Relaxed structures: P63/mmc Ti2GaN(0001) on P63/mmc Mg(0001)

13 cells of Ti2GaN(0001) on 12 of Mg(0001), with [7-5-20] along [1-100]; the film is strained by +0.9% and +0.9% in the plane and −0.4% along its normal. The learned potential PET-MAD placed the film on the substrate, for up to three pairs of terminations. DFT then relaxed up to 6 Å on each side of the interface, with the rest of the substrate held and the rest of the film rigid, and the same atoms of each slab alone.

The interface (26 Ga, 60 Mg, 26 N and 52 Ti atoms), relaxed in r2SCAN+rVV10:
164
Lattice="0 10.8834 0 -9.4253 -5.4417 0 0 0 38.4" pbc="T T F"
Mg -7.854 -4.534 7.269
Mg -6.283 -1.814 7.269
Mg -3.142 -1.814 7.269
Mg -7.854 0.907 7.269
Mg -4.713 0.907 7.269
Mg -1.571 0.907 7.269
Mg -6.283 3.628 7.269
Mg -3.142 3.628 7.269
Mg 0 3.628 7.269
Mg -4.713 6.349 7.269
Mg -1.571 6.349 7.269
Mg 0 9.07 7.269
Mg -9.424 -3.629 9.885
Mg -7.853 -0.908 9.885
Mg -4.711 -0.908 9.885
Mg -9.424 1.813 9.885
Mg -6.282 1.813 9.885
Mg -3.14 1.813 9.885
Mg -7.853 4.534 9.885
Mg -4.711 4.534 9.885
Mg -1.57 4.534 9.885
Mg -6.282 7.255 9.885
Mg -3.14 7.255 9.885
Mg -1.57 9.975 9.885
Mg -7.854 -4.535 12.482
Mg -6.284 -1.814 12.482
Mg -3.142 -1.814 12.482
Mg -7.854 0.907 12.482
Mg -4.713 0.907 12.482
Mg -1.571 0.907 12.482
Mg -6.284 3.628 12.482
Mg -3.142 3.628 12.482
Mg 0 3.628 12.482
Mg -4.713 6.349 12.482
Mg -1.571 6.349 12.482
Mg 0 9.069 12.482
Mg -7.802 -0.908 15.015
Mg -4.678 -0.902 15.045
Mg -6.249 1.8 15.023
Mg -3.15 1.861 15.029
Mg -0.03 1.866 15.021
Mg -7.873 4.491 15.047
Mg -4.746 4.511 15.025
Mg -1.608 4.577 15.042
Mg -6.31 7.208 15.012
Mg -1.572 -0.879 15.083
Mg -9.417 1.784 15.077
Mg -3.181 7.25 15.077
Mg -8.125 -4.575 17.573
Mg -6.113 -2.049 17.56
Mg -9.343 -1.536 17.564
Mg -7.57 0.848 17.627
Mg -4.568 0.884 17.646
Mg -1.655 1.166 17.64
Mg -6.334 3.512 17.65
Mg -3.191 3.746 17.648
Mg -4.875 6.14 17.631
Mg -1.542 6.428 17.669
Mg -3.096 8.98 17.671
Mg -0.07 9.052 17.676
Ti -6.661 -1.409 20.21
Ti -3.727 -0.604 20.181
Ti -0.772 0.165 20.179
Ti -8.852 0.61 20.172
Ti -5.922 1.492 20.166
Ti -3.004 2.261 20.165
Ti -0.113 3.063 20.209
Ti -8.039 3.562 20.183
Ti -5.132 4.409 20.164
Ti -2.278 5.199 20.177
Ti -7.268 6.507 20.211
Ti -4.42 7.384 20.172
Ti -1.54 8.161 20.192
N -9.009 -4.009 21.302
N -6.115 -3.104 21.299
N -8.346 -1.053 21.295
N -5.42 -0.188 21.29
N -2.496 0.61 21.293
N -7.604 1.883 21.288
N -4.684 2.722 21.284
N -1.793 3.531 21.29
N -6.831 4.819 21.291
N -3.945 5.669 21.288
N -1.078 6.48 21.312
N -3.226 8.601 21.316
N -0.317 9.403 21.316
Ti -7.823 -2.723 22.449
Ti -4.924 -1.87 22.445
Ti -2.018 -1.048 22.446
Ti -7.113 0.217 22.442
Ti -4.204 1.046 22.44
Ti -1.299 1.862 22.445
Ti -9.273 2.296 22.445
Ti -6.37 3.144 22.439
Ti -3.471 3.969 22.438
Ti -0.584 4.8 22.444
Ti -8.533 5.225 22.447
Ti -5.631 6.077 22.443
Ti -2.75 6.906 22.444
Ga -6.613 -1.47 24.591
Ga -3.713 -0.633 24.591
Ga -0.813 0.204 24.591
Ga -8.788 0.623 24.591
Ga -5.888 1.46 24.591
Ga -2.988 2.297 24.591
Ga -0.088 3.134 24.591
Ga -8.063 3.553 24.591
Ga -5.163 4.39 24.591
Ga -2.263 5.227 24.591
Ga -7.338 6.483 24.591
Ga -4.438 7.32 24.591
Ga -1.538 8.157 24.591
Ti -7.821 -2.722 26.72
Ti -4.921 -1.885 26.72
Ti -2.021 -1.048 26.72
Ti -7.096 0.208 26.72
Ti -4.196 1.045 26.72
Ti -1.296 1.882 26.72
Ti -9.271 2.301 26.72
Ti -6.371 3.138 26.72
Ti -3.471 3.975 26.72
Ti -0.571 4.812 26.72
Ti -8.546 5.231 26.72
Ti -5.646 6.068 26.72
Ti -2.746 6.905 26.72
N -9.031 -3.979 27.864
N -6.131 -3.141 27.864
N -8.306 -1.048 27.864
N -5.406 -0.211 27.864
N -2.506 0.626 27.864
N -7.581 1.882 27.864
N -4.681 2.719 27.864
N -1.781 3.556 27.864
N -6.856 4.812 27.864
N -3.956 5.649 27.864
N -1.056 6.486 27.864
N -3.231 8.579 27.864
N -0.331 9.416 27.864
Ti -6.614 -1.469 29.009
Ti -3.714 -0.631 29.009
Ti -0.814 0.206 29.009
Ti -8.79 0.624 29.009
Ti -5.889 1.461 29.009
Ti -2.989 2.299 29.009
Ti -0.089 3.136 29.009
Ti -8.065 3.554 29.009
Ti -5.164 4.392 29.009
Ti -2.264 5.229 29.009
Ti -7.34 6.485 29.009
Ti -4.439 7.322 29.009
Ti -1.539 8.159 29.009
Ga -7.827 -2.729 31.156
Ga -4.927 -1.892 31.156
Ga -2.027 -1.055 31.156
Ga -7.102 0.201 31.156
Ga -4.202 1.038 31.156
Ga -1.302 1.876 31.156
Ga -9.277 2.294 31.156
Ga -6.377 3.131 31.156
Ga -3.477 3.969 31.156
Ga -0.577 4.806 31.156
Ga -8.552 5.224 31.156
Ga -5.652 6.061 31.156
Ga -2.752 6.899 31.156

The strained slab of P63/mmc Ti2GaN(0001) alone (26 Ga, 26 N and 52 Ti atoms), relaxed in r2SCAN+rVV10:
104
Lattice="0 10.8834 0 -9.4253 -5.4417 0 0 0 24" pbc="T T F"
Ti -6.618 -1.467 6.506
Ti -3.718 -0.63 6.506
Ti -0.818 0.207 6.506
Ti -8.793 0.626 6.506
Ti -5.893 1.463 6.506
Ti -2.993 2.3 6.506
Ti -0.093 3.137 6.506
Ti -8.068 3.556 6.506
Ti -5.168 4.393 6.506
Ti -2.268 5.23 6.506
Ti -7.343 6.486 6.506
Ti -4.443 7.323 6.506
Ti -1.543 8.16 6.506
N -9.035 -3.98 7.622
N -6.134 -3.143 7.622
N -8.31 -1.05 7.622
N -5.409 -0.213 7.622
N -2.509 0.625 7.622
N -7.585 1.88 7.622
N -4.684 2.718 7.622
N -1.785 3.555 7.622
N -6.86 4.811 7.622
N -3.959 5.648 7.622
N -1.059 6.485 7.622
N -3.235 8.578 7.622
N -0.334 9.415 7.622
Ti -7.825 -2.724 8.762
Ti -4.925 -1.887 8.762
Ti -2.025 -1.05 8.762
Ti -7.1 0.206 8.762
Ti -4.2 1.043 8.762
Ti -1.3 1.88 8.762
Ti -9.275 2.299 8.762
Ti -6.375 3.136 8.762
Ti -3.475 3.973 8.762
Ti -0.575 4.81 8.762
Ti -8.55 5.229 8.762
Ti -5.65 6.066 8.762
Ti -2.75 6.903 8.762
Ga -6.616 -1.471 10.913
Ga -3.716 -0.634 10.913
Ga -0.816 0.203 10.913
Ga -8.791 0.622 10.913
Ga -5.891 1.459 10.913
Ga -2.991 2.296 10.913
Ga -0.091 3.133 10.913
Ga -8.066 3.552 10.913
Ga -5.166 4.389 10.913
Ga -2.266 5.226 10.913
Ga -7.341 6.482 10.913
Ga -4.441 7.319 10.913
Ga -1.541 8.156 10.913
Ti -7.824 -2.723 13.041
Ti -4.924 -1.886 13.041
Ti -2.024 -1.049 13.041
Ti -7.099 0.207 13.041
Ti -4.199 1.044 13.041
Ti -1.299 1.881 13.041
Ti -9.274 2.3 13.041
Ti -6.374 3.137 13.041
Ti -3.474 3.974 13.041
Ti -0.574 4.811 13.041
Ti -8.55 5.23 13.041
Ti -5.649 6.067 13.041
Ti -2.749 6.904 13.041
N -9.034 -3.98 14.185
N -6.134 -3.143 14.185
N -8.309 -1.05 14.185
N -5.409 -0.212 14.185
N -2.509 0.625 14.185
N -7.584 1.881 14.185
N -4.684 2.718 14.185
N -1.784 3.555 14.185
N -6.859 4.811 14.185
N -3.959 5.648 14.185
N -1.059 6.485 14.185
N -3.234 8.578 14.185
N -0.334 9.415 14.185
Ti -6.617 -1.47 15.33
Ti -3.717 -0.632 15.33
Ti -0.817 0.205 15.33
Ti -8.793 0.623 15.33
Ti -5.893 1.46 15.33
Ti -2.992 2.298 15.33
Ti -0.092 3.135 15.33
Ti -8.068 3.553 15.33
Ti -5.167 4.391 15.33
Ti -2.267 5.228 15.33
Ti -7.343 6.484 15.33
Ti -4.442 7.321 15.33
Ti -1.542 8.158 15.33
Ga -7.83 -2.73 17.477
Ga -4.93 -1.893 17.477
Ga -2.03 -1.056 17.477
Ga -7.105 0.2 17.477
Ga -4.205 1.037 17.477
Ga -1.305 1.874 17.477
Ga -9.28 2.293 17.477
Ga -6.38 3.13 17.477
Ga -3.48 3.967 17.477
Ga -0.58 4.805 17.477
Ga -8.555 5.223 17.477
Ga -5.655 6.06 17.477
Ga -2.755 6.897 17.477

The interface (26 Ga, 60 Mg, 26 N and 52 Ti atoms), relaxed in r2SCAN+rVV10:
164
Lattice="0 10.8834 0 -9.4253 -5.4417 0 0 0 38.4" pbc="T T F"
Mg -7.854 -4.534 7.391
Mg -6.283 -1.814 7.391
Mg -3.142 -1.814 7.391
Mg -7.854 0.907 7.391
Mg -4.713 0.907 7.391
Mg -1.571 0.907 7.391
Mg -6.283 3.628 7.391
Mg -3.142 3.628 7.391
Mg 0 3.628 7.391
Mg -4.713 6.349 7.391
Mg -1.571 6.349 7.391
Mg 0 9.07 7.391
Mg -9.424 -3.629 10.007
Mg -7.853 -0.908 10.007
Mg -4.711 -0.908 10.007
Mg -9.424 1.813 10.007
Mg -6.282 1.813 10.007
Mg -3.14 1.813 10.007
Mg -7.853 4.534 10.007
Mg -4.711 4.534 10.007
Mg -1.57 4.534 10.007
Mg -6.282 7.255 10.007
Mg -3.14 7.255 10.007
Mg -1.57 9.975 10.007
Mg -7.854 -4.535 12.604
Mg -6.284 -1.814 12.604
Mg -3.142 -1.814 12.604
Mg -7.854 0.907 12.604
Mg -4.713 0.907 12.604
Mg -1.571 0.907 12.604
Mg -6.284 3.628 12.604
Mg -3.142 3.628 12.604
Mg 0 3.628 12.604
Mg -4.713 6.349 12.604
Mg -1.571 6.349 12.604
Mg 0 9.069 12.604
Mg -7.861 -0.92 15.146
Mg -9.379 1.802 15.136
Mg -0.038 1.776 15.124
Mg -1.576 4.557 15.114
Mg -6.333 -3.632 15.178
Mg -4.723 -0.898 15.201
Mg -6.258 1.831 15.18
Mg -3.146 1.852 15.176
Mg -7.858 4.518 15.163
Mg -4.724 4.576 15.159
Mg -3.147 7.27 15.188
Mg -1.568 9.957 15.192
Mg -0.104 3.522 17.553
Mg -6.353 -1.946 17.75
Mg -3.159 3.9 17.716
Mg -1.357 6.383 17.655
Mg -8.042 -4.628 17.778
Mg -7.682 0.733 17.751
Mg -4.71 0.938 17.787
Mg -1.742 0.939 17.766
Mg -9.314 3.511 17.793
Mg -6.225 3.688 17.793
Mg -4.711 6.48 17.807
Mg -3.088 9.093 17.779
Ga -6.979 -3.585 20.072
Ga -9.184 -1.423 20.117
Ga -6.332 -0.58 20.076
Ga -3.406 0.051 20.064
Ga -0.391 1.04 20.085
Ga -8.779 1.463 20.082
Ga -5.711 2.174 20.084
Ga -2.615 2.84 20.09
Ga -7.82 4.348 20.068
Ga -4.881 4.944 20.08
Ga -2.192 5.865 20.109
Ga -4.251 8.095 20.082
Ga -1.394 8.892 20.081
Ti -7.57 -1.968 22.238
Ti -4.682 -1.139 22.244
Ti -1.775 -0.294 22.235
Ti -6.884 0.953 22.233
Ti -3.964 1.774 22.232
Ti -9.05 3.058 22.229
Ti -6.141 3.866 22.224
Ti -3.236 4.685 22.249
Ti -8.287 5.985 22.229
Ti -5.393 6.796 22.224
Ti -2.518 7.639 22.242
Ti -1.039 2.63 22.254
Ti -0.352 5.559 22.252
N -8.776 -3.229 23.39
N -5.882 -2.402 23.379
N -2.988 -1.555 23.379
N -8.074 -0.301 23.389
N -5.179 0.534 23.381
N -2.264 1.374 23.382
N -7.355 2.631 23.384
N -4.451 3.448 23.389
N -1.542 4.296 23.399
N -6.608 5.553 23.383
N -3.715 6.379 23.386
N -0.824 7.24 23.389
N -0.086 10.174 23.382
Ti -7.093 -3.647 24.531
Ti -9.272 -1.554 24.54
Ti -6.377 -0.719 24.536
Ti -3.476 0.12 24.535
Ti -0.573 0.958 24.535
Ti -8.556 1.378 24.535
Ti -5.656 2.207 24.531
Ti -2.753 3.042 24.539
Ti -7.827 4.307 24.528
Ti -4.927 5.137 24.531
Ti -2.028 5.98 24.54
Ti -4.199 8.071 24.535
Ti -1.303 8.915 24.534
Ga -7.582 -1.979 26.674
Ga -4.682 -1.142 26.674
Ga -1.782 -0.305 26.674
Ga -6.857 0.951 26.674
Ga -3.957 1.788 26.674
Ga -1.057 2.626 26.674
Ga -9.032 3.044 26.674
Ga -6.132 3.881 26.674
Ga -3.232 4.718 26.674
Ga -0.332 5.556 26.674
Ga -8.307 5.974 26.674
Ga -5.407 6.811 26.674
Ga -2.507 7.649 26.674
Ti -7.097 -3.653 28.805
Ti -9.272 -1.56 28.805
Ti -6.372 -0.723 28.805
Ti -3.472 0.115 28.805
Ti -0.572 0.952 28.805
Ti -8.547 1.371 28.805
Ti -5.647 2.208 28.805
Ti -2.747 3.045 28.805
Ti -7.822 4.301 28.805
Ti -4.922 5.138 28.805
Ti -2.022 5.975 28.805
Ti -4.197 8.068 28.805
Ti -1.297 8.905 28.805
N -8.79 -3.233 29.936
N -5.89 -2.396 29.936
N -2.99 -1.559 29.936
N -8.065 -0.303 29.936
N -5.165 0.534 29.936
N -2.264 1.371 29.936
N -7.34 2.627 29.936
N -4.44 3.464 29.936
N -1.54 4.301 29.936
N -6.615 5.557 29.936
N -3.715 6.394 29.936
N -0.815 7.232 29.936
N -0.089 10.162 29.936
Ti -7.577 -1.98 31.064
Ti -4.677 -1.142 31.064
Ti -1.777 -0.305 31.064
Ti -6.852 0.951 31.064
Ti -3.952 1.788 31.064
Ti -1.052 2.625 31.064
Ti -9.027 3.044 31.064
Ti -6.127 3.881 31.064
Ti -3.227 4.718 31.064
Ti -0.327 5.555 31.064
Ti -8.302 5.974 31.064
Ti -5.402 6.811 31.064
Ti -2.502 7.648 31.064

The strained slab of P63/mmc Ti2GaN(0001) alone (26 Ga, 26 N and 52 Ti atoms), relaxed in r2SCAN+rVV10:
104
Lattice="0 10.8834 0 -9.4253 -5.4417 0 0 0 24" pbc="T T F"
Ga -7.103 -3.661 6.511
Ga -9.275 -1.565 6.511
Ga -6.376 -0.732 6.511
Ga -3.481 0.111 6.51
Ga -0.579 0.944 6.512
Ga -8.552 1.367 6.512
Ga -5.652 2.204 6.511
Ga -2.75 3.038 6.511
Ga -7.822 4.296 6.511
Ga -4.928 5.134 6.511
Ga -2.025 5.964 6.511
Ga -4.193 8.062 6.511
Ga -1.298 8.901 6.511
Ti -4.671 -1.135 8.65
Ti -1.772 -0.298 8.649
Ti -6.846 0.958 8.648
Ti -1.046 2.632 8.649
Ti -9.021 3.051 8.65
Ti -3.221 4.725 8.649
Ti -0.321 5.563 8.65
Ti -8.296 5.981 8.649
Ti -5.396 6.819 8.649
Ti -2.495 7.655 8.649
Ti -7.571 -1.972 8.65
Ti -3.946 1.796 8.65
Ti -6.121 3.889 8.651
N -8.787 -3.231 9.817
N -5.886 -2.394 9.817
N -2.986 -1.557 9.817
N -8.062 -0.301 9.817
N -5.162 0.536 9.817
N -2.261 1.373 9.817
N -7.336 2.629 9.817
N -4.436 3.466 9.817
N -1.537 4.304 9.817
N -6.612 5.56 9.817
N -3.711 6.397 9.817
N -0.811 7.234 9.817
N -0.087 10.164 9.817
Ti -7.099 -3.652 10.955
Ti -9.274 -1.559 10.955
Ti -6.374 -0.722 10.954
Ti -3.474 0.115 10.955
Ti -0.574 0.953 10.955
Ti -8.549 1.371 10.955
Ti -5.649 2.208 10.955
Ti -2.749 3.046 10.955
Ti -7.824 4.301 10.955
Ti -4.924 5.139 10.955
Ti -2.024 5.976 10.955
Ti -4.199 8.069 10.954
Ti -1.299 8.906 10.955
Ga -7.576 -1.975 13.09
Ga -4.676 -1.138 13.09
Ga -1.776 -0.301 13.09
Ga -6.851 0.955 13.09
Ga -3.951 1.792 13.09
Ga -1.051 2.63 13.09
Ga -9.026 3.048 13.09
Ga -6.126 3.885 13.09
Ga -3.226 4.723 13.09
Ga -0.326 5.56 13.09
Ga -8.301 5.978 13.09
Ga -5.401 6.816 13.09
Ga -2.501 7.653 13.09
Ti -7.091 -3.648 15.22
Ti -9.266 -1.556 15.22
Ti -6.366 -0.718 15.22
Ti -3.466 0.119 15.22
Ti -0.566 0.956 15.22
Ti -8.541 1.375 15.22
Ti -5.641 2.212 15.22
Ti -2.741 3.049 15.22
Ti -7.816 4.305 15.22
Ti -4.916 5.142 15.22
Ti -2.016 5.979 15.22
Ti -4.191 8.072 15.22
Ti -1.291 8.909 15.22
N -8.783 -3.229 16.351
N -5.883 -2.392 16.351
N -2.983 -1.555 16.351
N -8.058 -0.299 16.351
N -5.158 0.538 16.351
N -2.258 1.375 16.351
N -7.333 2.631 16.351
N -4.433 3.468 16.351
N -1.533 4.306 16.351
N -6.608 5.561 16.351
N -3.708 6.399 16.351
N -0.808 7.236 16.351
N -0.083 10.166 16.351
Ti -7.571 -1.975 17.479
Ti -4.671 -1.138 17.479
Ti -1.77 -0.301 17.479
Ti -6.846 0.955 17.479
Ti -3.946 1.792 17.479
Ti -1.046 2.629 17.479
Ti -9.021 3.048 17.479
Ti -6.121 3.885 17.479
Ti -3.221 4.722 17.479
Ti -0.32 5.559 17.479
Ti -8.296 5.978 17.479
Ti -5.396 6.815 17.479
Ti -2.495 7.652 17.479
